Computed properties of Tl2NbO3F (I4mm)

Tl2NbO3F was derived from Rb2NbO3F (I4mm; itself a constructed crystal) by replacing Rb by Tl.

Method
We optimised the atoms and lattice with plane-wave HSE06 in VASP, keeping the symmetry. We then ran RPA@r2SCAN (VASP) on the result. For comparison we relaxed it with r2SCAN (VASP).

Computing times, on virtual CPUs of a shared Intel Xeon server
Method | k-points | One run
HSE06 (VASP) | 4×4×4 | 7.4 min on 16 CPUs
r2SCAN (VASP) | 6×6×6 | 5.4 min on 1 CPU
LAK (VASP) | 6×6×6 | 3.7 min on 2 CPUs
DSH (VASP) | 4×4×4 | 5.8 min on 16 CPUs
RPA@r2SCAN (VASP) | n/a | 97 min on 16 CPUs
HSE06+BSE (VASP) | 7×7×7 | 26 min on 16 CPUs
One run is the wall time to compute the 7-atom cell from scratch, at fixed geometry with those k-points, plus any analysis of its bands, orbitals and charges, which differs between methods. One run of DSH (VASP) leaves out the run for its permittivity. Semilocal runs correct the energies, forces and stresses of HSE06 (VASP) for a coarse k-mesh, and a single run's time leaves them out. The time of a method with +BSE in its name includes its semilocal bands and screening, but not the run whose gap it borrows. The RPA's time for a cell covers about twenty starts of its program, on the primitive cell and several k-meshes, which count as one run.

Spin-orbit coupling is left out of the properties listed below, though the crystal holds Tl. The RPA's numerical error is about 5 meV per atom in a crystal with a clear gap and 15 in one without, or at times three times that, so it doesn't resolve smaller differences. The HSE06 k-mesh is coarse, which can put its gap about 0.05 eV off.

Structure
The crystal is tetragonal (I4mm). Its primitive cell in POSCAR format:
Tl2NbO3F
1.0
0 -3.9406 0
-3.9406 0 0
1.9703 -1.9703 -7.8853
O F Tl Nb
3 1 2 1
Direct
0.5366 0.4634 0.9269
0.667 0.833 0.666
0.167 0.333 0.666
0.791 0.209 0.418
0.9956 0.0044 0.0088
0.3002 0.6998 0.3995
0.6512 0.3488 0.6976

Properties
Property | Method and value
Band gap (eV) | HSE06 gives 3.07, r2SCAN gives 2.19
Formation energy (eV/atom) | HSE06 gives −2.102, r2SCAN gives −2.250, RPA@r2SCAN gives −2.126
Volume per atom (Å³) | HSE06 gives 17.49, r2SCAN gives 16.93
Harmonic-mean hole mass (m_e) | HSE06 gives 0.83

In HSE06 the gap is indirect; the conduction edge is mainly Nb d. VdW-DF2 in the program VASP disagrees on the harmonic-mean hole mass, giving 1.86 m_e. BLYP in the program Quantum ESPRESSO disagrees on the harmonic-mean hole mass, giving 1.75 m_e. Excitons were added by the Bethe-Salpeter equation (HSE06+BSE, in VASP), on r2SCAN bands moved rigidly to the gap of HSE06. In tests, such excitons' binding energies lay 10 to 90% above those of published calculations. The ions are held still. In a polar crystal their screening weakens the real binding, at times severalfold if it is well under 1 eV. The equation's k-mesh and limited bands can put its refractive index 5% off, or 10% near the absorption edge. HSE06's gap is often 1 to 3 eV too narrow in a wide-gap crystal, and about 1 eV in a thin film, which puts the excitons too low by as much, and an index up to 15% too high. In HSE06+BSE, the lowest direct exciton's binding energy is 0.42 eV, the lowest bright exciton's energy is 3.45 eV and the mean refractive index at 589 nm is 2.42. The binding energy counts from the smallest direct gap, and that exciton is bright.

Stability
At 0 K, PBEsol in the program VASP finds a vibration that is very soft or unstable.